Relaxed structures: Fm-3m TiN(100) on Pm-3m VIr3(100)

8 cells of TiN(100) on 5 of VIr3(100), with [010] along [012]; the film is strained by +0.4% and +0.4% in the plane and +0.1% along its normal. The learned potential PET-MAD placed the film on the substrate, for up to three pairs of terminations. DFT then relaxed up to 6 Å on each side of the interface, with the rest of the substrate held and the rest of the film rigid, and the same atoms of each slab alone.

The strained slab of Fm-3m TiN(100) alone (48 N and 48 Ti atoms), relaxed in r2SCAN+rVV10:
96
Lattice="3.7997 7.5993 0 -7.5993 3.7997 0 0 0 24" pbc="T T F"
N 0.943 1.9 6.684
N -2.857 3.8 6.684
N -0.007 4.75 6.684
N 2.843 5.7 6.684
N -3.807 6.649 6.684
N -0.957 7.599 6.684
N 1.893 8.549 6.684
N -1.907 10.449 6.684
Ti -0.957 2.85 6.845
Ti 1.893 3.8 6.845
Ti -4.757 4.75 6.845
Ti -1.907 5.699 6.845
Ti 0.943 6.649 6.845
Ti 3.793 7.6 6.845
Ti -2.857 8.549 6.845
Ti -0.007 9.499 6.845
N -0.957 2.85 8.817
N 1.893 3.8 8.818
N -4.757 4.75 8.818
N -1.907 5.7 8.818
N 0.943 6.65 8.818
N 3.793 7.6 8.818
N -2.857 8.549 8.818
N -0.007 9.499 8.818
Ti 0.943 1.901 8.873
Ti -2.856 3.799 8.873
Ti -0.007 4.749 8.873
Ti 2.843 5.699 8.873
Ti -3.807 6.651 8.873
Ti -0.957 7.6 8.873
Ti 1.893 8.55 8.873
Ti -1.907 10.448 8.873
Ti -0.957 2.85 10.927
Ti 1.893 3.8 10.927
Ti -4.756 4.75 10.927
Ti -1.907 5.699 10.927
Ti 0.943 6.65 10.927
Ti 3.792 7.6 10.927
Ti -2.857 8.549 10.927
Ti -0.006 9.499 10.927
N 0.943 1.9 10.975
N -2.857 3.8 10.975
N -0.007 4.75 10.975
N 2.843 5.7 10.975
N -3.807 6.649 10.975
N -0.957 7.599 10.975
N 1.893 8.549 10.975
N -1.907 10.45 10.975
N -0.955 2.85 13.043
N 1.894 3.8 13.043
N -4.755 4.75 13.043
N -1.905 5.7 13.043
N 0.945 6.649 13.043
N 3.794 7.599 13.043
N -2.855 8.549 13.043
N -0.005 9.499 13.043
Ti 0.942 1.9 13.073
Ti -2.858 3.8 13.073
Ti -0.008 4.75 13.073
Ti 2.842 5.7 13.073
Ti -3.808 6.65 13.073
Ti -0.958 7.6 13.073
Ti 1.892 8.55 13.073
Ti -1.908 10.449 13.073
N 0.944 1.899 15.17
Ti -0.957 2.849 15.15
N -2.856 3.799 15.17
Ti 1.892 3.798 15.15
Ti -4.757 4.748 15.15
N -0.006 4.749 15.17
Ti -1.907 5.698 15.15
N 2.844 5.699 15.17
N -3.805 6.649 15.17
Ti 0.943 6.648 15.15
N -0.956 7.599 15.17
Ti 3.792 7.598 15.15
Ti -2.857 8.548 15.15
N 1.894 8.549 15.17
Ti -0.007 9.498 15.15
N -1.906 10.448 15.17
Ti 0.945 1.898 17.147
Ti -2.855 3.798 17.147
Ti -0.005 4.748 17.147
Ti 2.845 5.698 17.147
Ti -3.805 6.648 17.147
Ti -0.955 7.598 17.147
Ti 1.895 8.548 17.147
Ti -1.905 10.447 17.147
N -0.954 2.851 17.326
N 1.896 3.801 17.326
N -4.753 4.75 17.326
N -1.903 5.7 17.326
N 0.946 6.65 17.326
N 3.796 7.6 17.326
N -2.853 8.55 17.326
N -0.004 9.5 17.326

The interface (60 Ir, 48 N, 48 Ti and 20 V atoms), relaxed in r2SCAN+rVV10:
176
Lattice="3.7997 7.5993 0 -7.5993 3.7997 0 0 0 40.32" pbc="T T F"
Ir -1.899 1.896 7.048
Ir -5.699 5.696 7.048
Ir -1.899 5.696 7.048
Ir 1.901 5.696 7.048
Ir -1.899 9.495 7.048
V -7.593 3.798 7.158
V -3.793 3.798 7.158
V 0.007 3.798 7.158
V -3.793 7.598 7.158
V 0.007 7.598 7.158
Ir 0.001 1.897 8.921
Ir -5.699 3.798 8.921
Ir -1.899 3.798 8.921
Ir -3.799 5.696 8.921
Ir 0.001 5.696 8.921
Ir -5.699 7.598 8.921
Ir -1.899 7.598 8.921
Ir 1.9 7.598 8.921
Ir -3.798 9.496 8.921
Ir 0.001 9.496 8.921
Ir -1.902 1.898 10.843
Ir -5.701 5.697 10.843
Ir -1.902 5.697 10.843
Ir 1.898 5.697 10.843
Ir -1.902 9.497 10.843
V -7.596 3.798 10.927
V -3.796 3.798 10.927
V 0.003 3.798 10.927
V -3.796 7.597 10.927
V 0.003 7.597 10.927
Ir -3.8 1.9 12.756
Ir 0 1.9 12.756
Ir -5.7 3.8 12.756
Ir -1.9 3.8 12.756
Ir 1.9 3.8 12.756
Ir -3.8 5.7 12.756
Ir 0 5.7 12.756
Ir -1.9 7.599 12.756
Ir 1.9 7.599 12.756
Ir -3.8 9.499 12.756
V 0 0 14.656
Ir -1.9 1.9 14.656
V -3.8 3.8 14.656
V 0 3.8 14.656
Ir -5.699 5.699 14.656
Ir -1.9 5.7 14.656
Ir 1.9 5.7 14.656
V -3.8 7.599 14.656
V 0 7.599 14.656
Ir -1.9 9.499 14.656
Ir 0 1.893 16.538
Ir -5.694 3.8 16.537
Ir -1.9 3.799 16.5
Ir 1.893 3.799 16.538
Ir -3.8 5.705 16.537
Ir 0.011 5.7 16.535
Ir -1.899 7.588 16.534
Ir 1.899 7.61 16.534
Ir -3.8 9.499 16.5
Ir -0.011 9.498 16.534
Ir -5.698 5.699 18.442
Ir -1.918 1.995 18.46
V -3.778 3.812 18.503
V -0.023 3.787 18.502
Ir -1.885 5.602 18.461
Ir 1.995 5.715 18.461
V -3.813 7.62 18.503
V 0.001 7.598 18.523
Ir -1.996 9.483 18.461
V -3.787 11.376 18.502
Ir 0.006 1.914 20.215
Ir -5.715 3.805 20.217
Ir -3.806 5.684 20.219
Ir 0.023 5.716 20.201
Ir -5.685 7.592 20.217
Ir -1.882 7.575 20.201
Ir 1.882 7.622 20.203
Ir -0.024 9.479 20.202
Ir -1.901 3.797 20.531
Ir -3.8 9.498 20.531
Ti -2.788 1.838 22.561
Ti 0.069 2.886 22.582
Ti -6.698 3.864 22.583
Ti -3.876 4.697 22.583
Ti -1.019 5.746 22.559
Ti 1.842 6.576 22.56
Ti -4.709 7.519 22.583
Ti -1.849 8.607 22.56
N -0.957 0.937 22.74
N -4.748 2.839 22.739
N -1.903 3.792 22.663
N 0.942 4.744 22.739
N -2.851 6.646 22.739
N -3.803 9.491 22.663
N -5.703 5.692 22.874
N -0.004 7.592 22.852
Ti -0.967 0.938 24.823
N -2.85 1.895 24.768
Ti -4.749 2.828 24.823
N -0.006 2.844 24.767
N -6.656 3.789 24.767
Ti -1.903 3.792 24.777
N -3.801 4.739 24.767
Ti 0.943 4.755 24.822
Ti -5.704 5.691 24.83
N -0.957 5.688 24.767
Ti -2.84 6.645 24.823
N 1.899 6.638 24.767
N -4.751 7.593 24.767
Ti -0.004 7.59 24.807
N -1.907 8.544 24.767
Ti -3.803 9.491 24.777
N -0.953 0.942 26.945
Ti -2.838 1.892 26.923
N -4.754 2.842 26.944
Ti -0.001 2.854 26.92
Ti -6.667 3.794 26.92
N -1.903 3.791 26.912
Ti -3.805 4.729 26.92
N 0.946 4.741 26.944
Ti -0.969 5.69 26.923
N -2.854 6.641 26.944
Ti 1.898 6.626 26.923
Ti -4.74 7.588 26.92
Ti -1.904 8.556 26.923
N -3.803 9.491 26.912
N -5.703 5.691 26.965
N -0.004 7.591 26.961
N -2.852 1.892 29.034
N -0.002 2.842 29.034
N -6.651 3.792 29.034
N -3.801 4.742 29.034
N -0.952 5.692 29.034
N 1.898 6.642 29.034
N -4.751 7.591 29.034
N -1.902 8.541 29.034
Ti -0.954 0.942 29.063
Ti -4.754 2.842 29.063
Ti -1.904 3.792 29.063
Ti 0.946 4.742 29.063
Ti -5.704 5.692 29.063
Ti -2.854 6.642 29.063
Ti -0.004 7.592 29.063
Ti -3.804 9.492 29.063
Ti -2.853 1.891 31.141
Ti -0.004 2.841 31.141
Ti -6.653 3.791 31.141
Ti -3.803 4.74 31.141
Ti -0.954 5.69 31.141
Ti 1.896 6.64 31.141
Ti -4.753 7.59 31.141
Ti -1.904 8.54 31.141
N -0.952 0.941 31.16
N -4.752 2.841 31.16
N -1.902 3.791 31.16
N 0.948 4.741 31.16
N -5.702 5.691 31.16
N -2.852 6.641 31.16
N -0.002 7.591 31.16
N -3.802 9.491 31.16
Ti -0.951 0.94 33.138
Ti -4.751 2.84 33.138
Ti -1.901 3.79 33.138
Ti 0.948 4.74 33.138
Ti -5.701 5.69 33.138
Ti -2.851 6.64 33.138
Ti -0.001 7.59 33.138
Ti -3.801 9.489 33.138
N -2.85 1.893 33.316
N 0 2.843 33.316
N -6.649 3.793 33.316
N -3.8 4.743 33.316
N -0.95 5.692 33.316
N 1.9 6.642 33.316
N -4.75 7.592 33.316
N -1.9 8.542 33.316
